Relaxed structures from a DFT study of NF3 adsorbed on bare Ru(0001)

They can include metastable forms and reference structures, such as a clean host or a free molecule. Learned potentials proposed many of the starting structures, and made any amorphous part.

A slab (F3NRu64), relaxed in r2SCAN+rVV10 with the first 32 atoms held:
68
Lattice="10.788 0 0 -5.394 9.3427 0 0 0 23" pbc="T T F"
Ru 0 1.557 5
Ru 2.697 1.557 5
Ru 5.394 1.557 5
Ru 8.091 1.557 5
Ru -1.349 3.893 5
Ru 1.349 3.893 5
Ru 4.045 3.893 5
Ru 6.743 3.893 5
Ru -2.697 6.229 5
Ru 0 6.229 5
Ru 2.697 6.229 5
Ru 5.394 6.229 5
Ru -4.045 8.564 5
Ru -1.349 8.564 5
Ru 1.349 8.564 5
Ru 4.045 8.564 5
Ru 1.349 0.779 7.126
Ru 4.045 0.779 7.126
Ru 6.743 0.779 7.126
Ru 9.44 0.779 7.126
Ru 0 3.114 7.126
Ru 2.697 3.114 7.126
Ru 5.394 3.114 7.126
Ru 8.091 3.114 7.126
Ru -1.349 5.45 7.126
Ru 1.349 5.45 7.126
Ru 4.045 5.45 7.126
Ru 6.743 5.45 7.126
Ru -2.697 7.786 7.126
Ru 0 7.786 7.126
Ru 2.697 7.786 7.126
Ru 5.394 7.786 7.126
Ru 0.01 1.553 9.242
Ru 2.707 1.551 9.242
Ru 1.358 3.883 9.241
Ru 6.752 3.887 9.246
Ru 0.011 6.224 9.245
Ru 2.704 6.225 9.245
Ru -4.038 8.559 9.242
Ru -1.343 8.562 9.242
Ru 1.358 8.557 9.245
Ru 4.06 8.561 9.241
Ru 5.402 1.551 9.252
Ru 8.101 1.55 9.254
Ru -1.337 3.888 9.253
Ru 4.054 3.887 9.254
Ru -2.687 6.225 9.253
Ru 5.403 6.224 9.252
Ru 4.076 0.779 11.288
Ru 6.744 0.771 11.295
Ru 9.422 0.78 11.291
Ru -0.01 3.133 11.289
Ru 2.718 3.131 11.292
Ru 5.399 3.111 11.297
Ru 8.097 3.111 11.296
Ru -1.339 5.448 11.295
Ru 1.353 5.444 11.295
Ru 6.748 5.448 11.297
Ru 4.048 5.452 11.293
Ru -2.684 7.762 11.291
Ru 0.002 7.785 11.295
Ru 2.705 7.785 11.296
Ru 5.388 7.756 11.29
Ru 1.353 0.776 11.415
N 1.355 0.777 13.452
F 0.115 0.639 14.119
F 1.856 1.919 14.118
F -3.3 9.114 14.117

A slab (F3NRu64), relaxed in r2SCAN+rVV10 with the first 32 atoms held:
68
Lattice="10.788 0 0 -5.394 9.3427 0 0 0 23" pbc="T T F"
Ru 0 1.557 5
Ru 2.697 1.557 5
Ru 5.394 1.557 5
Ru 8.091 1.557 5
Ru -1.349 3.893 5
Ru 1.349 3.893 5
Ru 4.045 3.893 5
Ru 6.743 3.893 5
Ru -2.697 6.229 5
Ru 0 6.229 5
Ru 2.697 6.229 5
Ru 5.394 6.229 5
Ru -4.045 8.564 5
Ru -1.349 8.564 5
Ru 1.349 8.564 5
Ru 4.045 8.564 5
Ru 1.349 0.779 7.126
Ru 4.045 0.779 7.126
Ru 6.743 0.779 7.126
Ru 9.44 0.779 7.126
Ru 0 3.114 7.126
Ru 2.697 3.114 7.126
Ru 5.394 3.114 7.126
Ru 8.091 3.114 7.126
Ru -1.349 5.45 7.126
Ru 1.349 5.45 7.126
Ru 4.045 5.45 7.126
Ru 6.743 5.45 7.126
Ru -2.697 7.786 7.126
Ru 0 7.786 7.126
Ru 2.697 7.786 7.126
Ru 5.394 7.786 7.126
Ru 2.706 1.552 9.243
Ru 5.403 1.552 9.243
Ru -1.339 3.887 9.245
Ru 4.055 3.883 9.24
Ru 2.708 6.224 9.245
Ru 5.401 6.224 9.244
Ru -4.032 8.561 9.24
Ru -1.34 8.559 9.243
Ru 1.354 8.561 9.241
Ru 4.055 8.557 9.245
Ru 0.01 1.55 9.254
Ru 8.099 1.551 9.253
Ru 1.36 3.888 9.254
Ru 6.751 3.887 9.253
Ru -2.688 6.225 9.253
Ru 0.009 6.225 9.253
Ru 1.329 0.781 11.29
Ru 6.773 0.781 11.289
Ru 9.443 0.771 11.295
Ru 0.007 3.111 11.296
Ru 2.686 3.131 11.29
Ru 5.417 3.133 11.291
Ru 8.095 3.111 11.297
Ru -1.343 5.449 11.297
Ru 1.357 5.45 11.295
Ru 4.05 5.444 11.295
Ru 6.743 5.45 11.293
Ru -2.702 7.756 11.291
Ru 0.013 7.759 11.29
Ru 2.699 7.785 11.295
Ru 5.401 7.785 11.295
Ru 4.05 0.776 11.412
N 4.05 0.776 13.456
F 5.09 0.087 14.118
F 2.934 0.219 14.119
F 4.126 2.02 14.12

A slab (F3NRu64), relaxed in r2SCAN+rVV10 with the first 32 atoms held:
68
Lattice="10.788 0 0 -5.394 9.3427 0 0 0 23" pbc="T T F"
Ru 0 1.557 5
Ru 2.697 1.557 5
Ru 5.394 1.557 5
Ru 8.091 1.557 5
Ru -1.349 3.893 5
Ru 1.349 3.893 5
Ru 4.045 3.893 5
Ru 6.743 3.893 5
Ru -2.697 6.229 5
Ru 0 6.229 5
Ru 2.697 6.229 5
Ru 5.394 6.229 5
Ru -4.045 8.564 5
Ru -1.349 8.564 5
Ru 1.349 8.564 5
Ru 4.045 8.564 5
Ru 1.349 0.779 7.126
Ru 4.045 0.779 7.126
Ru 6.743 0.779 7.126
Ru 9.44 0.779 7.126
Ru 0 3.114 7.126
Ru 2.697 3.114 7.126
Ru 5.394 3.114 7.126
Ru 8.091 3.114 7.126
Ru -1.349 5.45 7.126
Ru 1.349 5.45 7.126
Ru 4.045 5.45 7.126
Ru 6.743 5.45 7.126
Ru -2.697 7.786 7.126
Ru 0 7.786 7.126
Ru 2.697 7.786 7.126
Ru 5.394 7.786 7.126
Ru 0.001 1.551 9.247
Ru 2.717 1.555 9.241
Ru 5.398 1.578 9.236
Ru -1.33 3.886 9.243
Ru 4.077 3.878 9.233
Ru 6.726 3.877 9.226
Ru -2.685 6.235 9.234
Ru -4.041 8.561 9.234
Ru 1.359 8.553 9.225
Ru 8.087 1.562 9.272
Ru 1.353 3.89 9.254
Ru -0.002 6.227 9.265
Ru 2.708 6.227 9.262
Ru 5.389 6.217 9.254
Ru -1.343 8.551 9.275
Ru 4.053 8.552 9.266
Ru 6.745 0.742 11.284
Ru 1.353 0.81 11.276
Ru 4.01 0.789 11.288
Ru 9.47 0.791 11.282
Ru 0.032 3.098 11.285
Ru 2.691 3.113 11.289
Ru 8.112 3.136 11.293
Ru -1.364 5.411 11.293
Ru 1.353 5.417 11.281
Ru 4.021 5.44 11.295
Ru 6.751 5.42 11.268
Ru -2.752 7.805 11.298
Ru 0.04 7.798 11.294
Ru 2.672 7.787 11.307
Ru 5.441 7.794 11.308
Ru 5.381 3.091 11.741
F -2.618 4.684 12.918
F 1.337 8.517 12.946
F -4.028 7.554 12.997
N 5.355 3.136 13.362

A slab (F3NRu64), relaxed in rev-vdW-DF2 with the first 32 atoms held:
68
Lattice="10.8452 0 0 -5.4226 9.3922 0 0 0 23.1219" pbc="T T F"
Ru 0 1.565 5.027
Ru 2.711 1.565 5.027
Ru 5.423 1.565 5.027
Ru 8.134 1.565 5.027
Ru -1.356 3.914 5.027
Ru 1.356 3.914 5.027
Ru 4.066 3.914 5.027
Ru 6.779 3.914 5.027
Ru -2.711 6.262 5.027
Ru 0 6.262 5.027
Ru 2.711 6.262 5.027
Ru 5.423 6.262 5.027
Ru -4.066 8.609 5.027
Ru -1.356 8.609 5.027
Ru 1.356 8.609 5.027
Ru 4.066 8.609 5.027
Ru 1.356 0.783 7.164
Ru 4.066 0.783 7.164
Ru 6.779 0.783 7.164
Ru 9.49 0.783 7.164
Ru 0 3.131 7.164
Ru 2.711 3.131 7.164
Ru 5.423 3.131 7.164
Ru 8.134 3.131 7.164
Ru -1.356 5.479 7.164
Ru 1.356 5.479 7.164
Ru 4.066 5.479 7.164
Ru 6.779 5.479 7.164
Ru -2.711 7.827 7.164
Ru 0 7.827 7.164
Ru 2.711 7.827 7.164
Ru 5.423 7.827 7.164
Ru 0.008 1.561 9.288
Ru 2.717 1.561 9.289
Ru 5.428 1.56 9.302
Ru 8.142 1.56 9.303
Ru -1.347 3.91 9.303
Ru 1.363 3.904 9.288
Ru 4.073 3.909 9.302
Ru 6.786 3.909 9.294
Ru -2.704 6.26 9.301
Ru 0.009 6.258 9.292
Ru 2.716 6.259 9.292
Ru 5.429 6.259 9.302
Ru -4.06 8.607 9.288
Ru -1.353 8.608 9.29
Ru 1.363 8.603 9.293
Ru 4.079 8.608 9.289
Ru 4.094 0.785 11.351
Ru 6.781 0.776 11.355
Ru 9.469 0.785 11.351
Ru -0.013 3.147 11.352
Ru 5.427 3.129 11.358
Ru 8.138 3.129 11.357
Ru 2.732 3.15 11.352
Ru -1.348 5.481 11.355
Ru 1.358 5.476 11.355
Ru 4.066 5.479 11.353
Ru 6.782 5.476 11.358
Ru -2.7 7.802 11.351
Ru 0.002 7.826 11.354
Ru 2.715 7.826 11.355
Ru 5.417 7.8 11.353
Ru 1.359 0.781 11.505
N 1.36 0.779 13.463
F 0.305 0.056 14.181
F 2.517 0.226 14.179
F 1.264 2.056 14.18

A slab (F3NRu64), relaxed in vdW-DF2 with the first 32 atoms held:
68
Lattice="11.1785 0 0 -5.5893 9.6809 0 0 0 23.8326" pbc="T T F"
Ru 0 1.613 5.181
Ru 2.795 1.613 5.181
Ru 5.589 1.613 5.181
Ru 8.384 1.613 5.181
Ru -1.398 4.034 5.181
Ru 1.398 4.034 5.181
Ru 4.191 4.034 5.181
Ru 6.987 4.034 5.181
Ru -2.795 6.455 5.181
Ru 0 6.455 5.181
Ru 2.795 6.455 5.181
Ru 5.589 6.455 5.181
Ru -4.191 8.874 5.181
Ru -1.398 8.874 5.181
Ru 1.398 8.874 5.181
Ru 4.191 8.874 5.181
Ru 1.398 0.807 7.384
Ru 4.191 0.807 7.384
Ru 6.987 0.807 7.384
Ru 9.782 0.807 7.384
Ru 0 3.227 7.384
Ru 2.795 3.227 7.384
Ru 5.589 3.227 7.384
Ru 8.384 3.227 7.384
Ru -1.398 5.647 7.384
Ru 1.398 5.647 7.384
Ru 4.191 5.647 7.384
Ru 6.987 5.647 7.384
Ru -2.795 8.068 7.384
Ru 0 8.068 7.384
Ru 2.795 8.068 7.384
Ru 5.589 8.068 7.384
Ru 0.038 1.601 9.587
Ru 2.777 1.59 9.585
Ru 5.602 1.609 9.601
Ru 8.379 1.62 9.577
Ru -1.392 4.037 9.606
Ru 1.385 4.02 9.567
Ru 4.21 4.033 9.575
Ru 6.992 4.031 9.577
Ru -2.792 6.436 9.577
Ru 0.01 6.448 9.58
Ru 5.592 6.448 9.602
Ru 2.798 6.456 9.582
Ru -4.197 8.901 9.584
Ru -1.391 8.891 9.57
Ru 1.397 8.87 9.584
Ru 4.216 8.861 9.568
Ru 4.198 0.822 11.7
Ru 7.001 0.811 11.71
Ru 9.792 0.8 11.681
Ru -0.015 3.224 11.7
Ru 2.797 3.226 11.683
Ru 5.619 3.222 11.693
Ru 8.374 3.254 11.694
Ru 1.426 5.617 11.694
Ru 4.191 5.637 11.702
Ru 6.967 5.621 11.696
Ru -1.401 5.657 11.704
Ru 5.601 8.048 11.703
Ru -2.793 8.073 11.684
Ru -0.039 8.052 11.689
Ru 2.81 8.106 11.69
Ru 1.401 0.803 12.272
F 2.751 4.923 13.391
F -1.325 7.257 13.391
F 2.704 9.609 13.393
N 1.39 0.815 13.92

A slab (F3NRu64), relaxed in rev-vdW-DF2 with the first 32 atoms held:
68
Lattice="10.8452 0 0 -5.4226 9.3922 0 0 0 23.1219" pbc="T T F"
Ru 0 1.565 5.027
Ru 2.711 1.565 5.027
Ru 5.423 1.565 5.027
Ru 8.134 1.565 5.027
Ru -1.356 3.914 5.027
Ru 1.356 3.914 5.027
Ru 4.066 3.914 5.027
Ru 6.779 3.914 5.027
Ru -2.711 6.262 5.027
Ru 0 6.262 5.027
Ru 2.711 6.262 5.027
Ru 5.423 6.262 5.027
Ru -4.066 8.609 5.027
Ru -1.356 8.609 5.027
Ru 1.356 8.609 5.027
Ru 4.066 8.609 5.027
Ru 1.356 0.783 7.164
Ru 4.066 0.783 7.164
Ru 6.779 0.783 7.164
Ru 9.49 0.783 7.164
Ru 0 3.131 7.164
Ru 2.711 3.131 7.164
Ru 5.423 3.131 7.164
Ru 8.134 3.131 7.164
Ru -1.356 5.479 7.164
Ru 1.356 5.479 7.164
Ru 4.066 5.479 7.164
Ru 6.779 5.479 7.164
Ru -2.711 7.827 7.164
Ru 0 7.827 7.164
Ru 2.711 7.827 7.164
Ru 5.423 7.827 7.164
Ru -0.001 1.558 9.292
Ru 2.731 1.563 9.286
Ru 5.426 1.585 9.285
Ru 8.13 1.571 9.32
Ru -1.339 3.908 9.292
Ru 1.359 3.912 9.299
Ru 4.097 3.901 9.281
Ru 6.762 3.899 9.275
Ru -2.7 6.268 9.285
Ru -0.003 6.261 9.315
Ru 2.722 6.26 9.31
Ru 5.418 6.25 9.302
Ru -4.063 8.608 9.282
Ru -1.352 8.598 9.323
Ru 1.364 8.599 9.274
Ru 4.073 8.598 9.315
Ru 1.36 0.818 11.336
Ru 4.03 0.792 11.347
Ru 6.781 0.751 11.345
Ru 9.519 0.795 11.343
Ru 0.032 3.113 11.344
Ru 2.703 3.13 11.347
Ru 1.36 5.445 11.341
Ru 6.782 5.45 11.328
Ru 8.156 3.149 11.353
Ru -1.368 5.441 11.355
Ru 4.041 5.471 11.356
Ru -2.763 7.849 11.359
Ru 0.035 7.838 11.356
Ru 2.691 7.827 11.367
Ru 5.465 7.836 11.37
Ru 5.409 3.108 11.783
F -2.615 4.696 12.994
F 1.338 8.543 13.023
F -4.05 7.589 13.069
N 5.373 3.151 13.419

A slab (F3NRu64), relaxed in vdW-DF2 with the first 32 atoms held:
68
Lattice="11.1785 0 0 -5.5893 9.6809 0 0 0 23.8326" pbc="T T F"
Ru 0 1.613 5.181
Ru 2.795 1.613 5.181
Ru 5.589 1.613 5.181
Ru 8.384 1.613 5.181
Ru -1.398 4.034 5.181
Ru 1.398 4.034 5.181
Ru 4.191 4.034 5.181
Ru 6.987 4.034 5.181
Ru -2.795 6.455 5.181
Ru 0 6.455 5.181
Ru 2.795 6.455 5.181
Ru 5.589 6.455 5.181
Ru -4.191 8.874 5.181
Ru -1.398 8.874 5.181
Ru 1.398 8.874 5.181
Ru 4.191 8.874 5.181
Ru 1.398 0.807 7.384
Ru 4.191 0.807 7.384
Ru 6.987 0.807 7.384
Ru 9.782 0.807 7.384
Ru 0 3.227 7.384
Ru 2.795 3.227 7.384
Ru 5.589 3.227 7.384
Ru 8.384 3.227 7.384
Ru -1.398 5.647 7.384
Ru 1.398 5.647 7.384
Ru 4.191 5.647 7.384
Ru 6.987 5.647 7.384
Ru -2.795 8.068 7.384
Ru 0 8.068 7.384
Ru 2.795 8.068 7.384
Ru 5.589 8.068 7.384
Ru -0.004 1.609 9.58
Ru 2.816 1.613 9.572
Ru 5.588 1.637 9.558
Ru 8.381 1.611 9.598
Ru -1.379 4.028 9.577
Ru 1.397 4.033 9.602
Ru 4.226 4.016 9.561
Ru 6.964 4.01 9.556
Ru 2.802 6.449 9.58
Ru 5.579 6.445 9.59
Ru -2.773 6.467 9.574
Ru 0 6.452 9.583
Ru -4.188 8.867 9.565
Ru -1.392 8.868 9.62
Ru 1.405 8.871 9.585
Ru 4.199 8.869 9.612
Ru 1.401 0.846 11.677
Ru 4.176 0.831 11.702
Ru 6.985 0.835 11.691
Ru 9.786 0.817 11.697
Ru 0.031 3.198 11.693
Ru 2.803 3.209 11.691
Ru 8.384 3.219 11.704
Ru -1.421 5.606 11.698
Ru 4.193 5.615 11.692
Ru 6.97 5.602 11.662
Ru 1.396 5.654 11.699
Ru -2.842 8.1 11.711
Ru 0.026 8.062 11.701
Ru 2.79 8.062 11.7
Ru 5.63 8.082 11.72
Ru 5.567 3.199 12.29
F -2.632 4.842 13.38
F 1.357 7.269 13.391
F -4.182 7.92 13.461
N 5.568 3.234 13.935
